Relaxed structures from a DFT study of C2H6 adsorbed on β-Si3N4(0001) with 6.0 F and 6.0 NH per nm²

They can include metastable forms and reference structures, such as a clean host or a free molecule. Learned potentials proposed many of the starting structures, and made any amorphous part.

A slab (C2F9H33N60Si45), relaxed in r2SCAN+rVV10 with the first 60 atoms held:
149
Lattice="13.1581 0 0 -6.5791 11.3953 0 0 0 29" pbc="T T F"
H 10.907 0.976 5
H 6.859 1.361 5
H 1.971 1.461 5
H 4.328 4.775 5
H 0.28 5.159 5
H 8.55 5.26 5
H -2.251 8.573 5
H 6.859 8.957 5
H 1.971 9.058 5
H 4.546 1.866 5.36
H -0.657 2.727 5.36
H 9.268 3.005 5.359
H -2.033 5.664 5.36
H 5.922 6.525 5.36
H 2.689 6.803 5.359
H 4.546 9.463 5.36
H -0.657 10.323 5.36
H -3.89 10.602 5.359
N 8.772 0 6.197
Si 10.487 0.212 6.197
Si 7.731 1.379 6.197
Si 1.52 2.207 6.197
N -0.203 2.392 6.197
N 4.609 2.426 6.197
N 8.752 2.779 6.197
N 2.193 3.798 6.197
Si 3.908 4.011 6.197
Si 1.152 5.177 6.197
Si 8.099 6.006 6.197
N -1.97 6.225 6.197
N 6.376 6.191 6.197
N 2.173 6.577 6.197
N -4.386 7.597 6.197
Si -2.672 7.809 6.197
Si 7.731 8.975 6.197
Si 1.52 9.804 6.197
N -0.203 9.989 6.197
N 4.609 10.023 6.197
N -4.406 10.375 6.197
N 4.386 0 7.649
N 10.985 1.02 7.649
N 1.97 1.372 7.649
N 6.782 1.406 7.649
Si 5.059 1.591 7.649
Si -1.152 2.42 7.649
Si 9.251 3.586 7.649
N -2.193 3.799 7.649
N 4.406 4.818 7.649
N 0.203 5.205 7.649
N 8.549 5.171 7.649
Si -1.52 5.389 7.649
Si 5.427 6.218 7.649
Si 2.672 7.384 7.649
N 4.386 7.597 7.649
N -2.173 8.617 7.649
N 1.97 8.969 7.649
N 6.782 9.003 7.649
Si 5.059 9.188 7.649
Si -1.152 10.017 7.649
Si -3.908 11.183 7.649
N 8.772 0 9.104
Si 10.488 0.202 9.092
Si 7.739 1.385 9.092
Si 1.51 2.211 9.092
N -0.218 2.387 9.103
N 4.622 2.416 9.105
N 8.755 2.794 9.103
N 2.193 3.798 9.104
Si 3.91 4 9.093
Si 1.16 5.184 9.092
Si 8.089 6.01 9.092
N -1.958 6.215 9.104
N 6.36 6.185 9.104
N 2.177 6.592 9.104
N -4.386 7.597 9.104
Si -2.669 7.8 9.093
Si 7.739 8.983 9.092
Si 1.509 9.807 9.093
N -0.219 9.984 9.105
N 4.621 10.013 9.104
N -4.403 10.391 9.104
N 10.95 1.028 10.535
N 1.994 1.398 10.537
N 6.794 1.372 10.537
N 4.369 4.827 10.537
N 0.214 5.17 10.536
N 8.573 5.197 10.536
N -2.208 8.625 10.537
N 1.994 8.995 10.537
N 6.793 8.968 10.537
Si 5.077 1.589 10.573
Si -1.165 2.408 10.567
Si 9.244 3.603 10.568
Si -1.502 5.387 10.569
Si 5.417 6.204 10.571
Si 2.665 7.4 10.571
Si 5.077 9.185 10.571
Si -1.162 10.003 10.572
Si -3.914 11.198 10.572
N 4.386 0 10.674
N -2.194 3.8 10.668
N 4.386 7.597 10.674
N -0.145 2.359 11.941
N 4.614 2.501 11.948
N 8.692 2.744 11.942
N 6.438 6.15 11.946
N -1.968 6.296 11.944
N 2.108 6.541 11.945
N -0.141 9.952 11.947
N 4.615 10.097 11.945
N -4.468 10.339 11.947
Si 10.467 0.23 11.98
Si 7.732 1.351 11.978
Si 1.54 2.218 11.979
Si 3.885 4.027 11.983
Si 1.147 5.148 11.981
Si 8.125 6.016 11.981
Si -2.693 7.825 11.982
Si 7.728 8.947 11.982
Si 1.546 9.815 11.981
N 8.775 -0.001 12.131
N 2.192 3.796 12.135
N -4.386 7.596 12.133
H 4.648 1.985 12.819
H -0.612 2.591 12.809
H 9.13 3.03 12.809
H -1.937 5.774 12.811
H 5.972 6.389 12.812
H 2.548 6.826 12.812
H 4.642 9.575 12.812
H -0.606 10.2 12.812
H -4.016 10.615 12.811
F 10.926 1.072 13.254
F 6.782 1.335 13.256
F 2.016 1.394 13.256
F 4.344 4.869 13.257
F 0.189 5.126 13.255
F 8.624 5.196 13.254
F -2.231 8.659 13.258
F 6.769 8.924 13.255
F 2.046 8.996 13.255
H 4.386 0.091 13.76
C 4.377 0.042 14.854
H -3.098 10.886 15.145
H 3.538 2.02 15.172
H 5.306 1.978 15.191
H -1.338 10.843 15.158
C 4.405 1.432 15.476
H 4.392 1.37 16.565

A slab (C2F9H33N60Si45), relaxed in r2SCAN+rVV10 with the first 60 atoms held:
149
Lattice="13.1581 0 0 -6.5791 11.3953 0 0 0 29" pbc="T T F"
H 10.907 0.976 5
H 6.859 1.361 5
H 1.971 1.461 5
H 4.328 4.775 5
H 0.28 5.159 5
H 8.55 5.26 5
H -2.251 8.573 5
H 6.859 8.957 5
H 1.971 9.058 5
H 4.546 1.866 5.36
H -0.657 2.727 5.36
H 9.268 3.005 5.359
H -2.033 5.664 5.36
H 5.922 6.525 5.36
H 2.689 6.803 5.359
H 4.546 9.463 5.36
H -0.657 10.323 5.36
H -3.89 10.602 5.359
N 8.772 0 6.197
Si 10.487 0.212 6.197
Si 7.731 1.379 6.197
Si 1.52 2.207 6.197
N -0.203 2.392 6.197
N 4.609 2.426 6.197
N 8.752 2.779 6.197
N 2.193 3.798 6.197
Si 3.908 4.011 6.197
Si 1.152 5.177 6.197
Si 8.099 6.006 6.197
N -1.97 6.225 6.197
N 6.376 6.191 6.197
N 2.173 6.577 6.197
N -4.386 7.597 6.197
Si -2.672 7.809 6.197
Si 7.731 8.975 6.197
Si 1.52 9.804 6.197
N -0.203 9.989 6.197
N 4.609 10.023 6.197
N -4.406 10.375 6.197
N 4.386 0 7.649
N 10.985 1.02 7.649
N 1.97 1.372 7.649
N 6.782 1.406 7.649
Si 5.059 1.591 7.649
Si -1.152 2.42 7.649
Si 9.251 3.586 7.649
N -2.193 3.799 7.649
N 4.406 4.818 7.649
N 0.203 5.205 7.649
N 8.549 5.171 7.649
Si -1.52 5.389 7.649
Si 5.427 6.218 7.649
Si 2.672 7.384 7.649
N 4.386 7.597 7.649
N -2.173 8.617 7.649
N 1.97 8.969 7.649
N 6.782 9.003 7.649
Si 5.059 9.188 7.649
Si -1.152 10.017 7.649
Si -3.908 11.183 7.649
N 8.771 0 9.104
Si 10.488 0.202 9.092
Si 7.738 1.385 9.093
Si 1.51 2.211 9.092
N -0.218 2.387 9.103
N 4.621 2.416 9.105
N 8.754 2.794 9.104
N 2.193 3.799 9.103
Si 3.91 4 9.093
Si 1.16 5.184 9.092
Si 8.089 6.01 9.092
N -1.958 6.215 9.103
N 6.361 6.185 9.104
N 2.176 6.593 9.104
N -4.386 7.597 9.104
Si -2.67 7.8 9.092
Si 7.738 8.983 9.093
Si 1.509 9.808 9.092
N -0.219 9.984 9.104
N 4.621 10.013 9.104
N -4.403 10.392 9.105
N 10.949 1.028 10.536
N 1.994 1.399 10.536
N 6.793 1.373 10.537
N 4.371 4.827 10.537
N 0.214 5.17 10.535
N 8.574 5.198 10.536
N -2.208 8.625 10.537
N 1.994 8.996 10.537
N 6.793 8.967 10.537
Si 5.076 1.589 10.572
Si -1.164 2.406 10.568
Si 9.243 3.603 10.569
Si -1.503 5.385 10.567
Si 5.417 6.205 10.571
Si 2.665 7.401 10.571
Si 5.077 9.186 10.571
Si -1.162 10.003 10.572
Si -3.915 11.199 10.573
N 4.385 0 10.674
N -2.194 3.797 10.668
N 4.386 7.597 10.674
N -0.144 2.357 11.942
N 4.61 2.499 11.947
N 8.689 2.745 11.944
N 6.439 6.152 11.945
N -1.97 6.292 11.941
N 2.106 6.545 11.945
N -0.141 9.953 11.946
N 4.613 10.098 11.946
N -4.473 10.343 11.948
Si 10.464 0.231 11.981
Si 7.728 1.353 11.982
Si 1.543 2.223 11.978
Si 3.885 4.028 11.982
Si 1.147 5.151 11.98
Si 8.126 6.017 11.981
Si -2.691 7.822 11.979
Si 7.727 8.948 11.983
Si 1.545 9.816 11.981
N 8.772 0.001 12.133
N 2.192 3.801 12.132
N -4.384 7.598 12.135
H 4.627 1.971 12.812
H -0.61 2.593 12.809
H 9.126 3.032 12.811
H -1.938 5.772 12.809
H 5.973 6.391 12.812
H 2.545 6.83 12.812
H 4.639 9.575 12.812
H -0.606 10.207 12.811
H -4.044 10.63 12.82
F 10.926 1.072 13.254
F 6.774 1.336 13.258
F 2.032 1.408 13.256
F 4.344 4.871 13.255
F 0.188 5.128 13.254
F 8.624 5.198 13.255
F -2.216 8.647 13.256
F 6.769 8.924 13.257
F 2.045 8.998 13.255
H -2.273 11.349 13.759
C -2.221 11.362 14.853
H -1.298 10.855 15.139
H 4.449 1.011 15.159
H -3.525 9.655 15.172
H -4.362 11.213 15.198
C -3.441 10.699 15.478
H -3.377 10.715 16.567
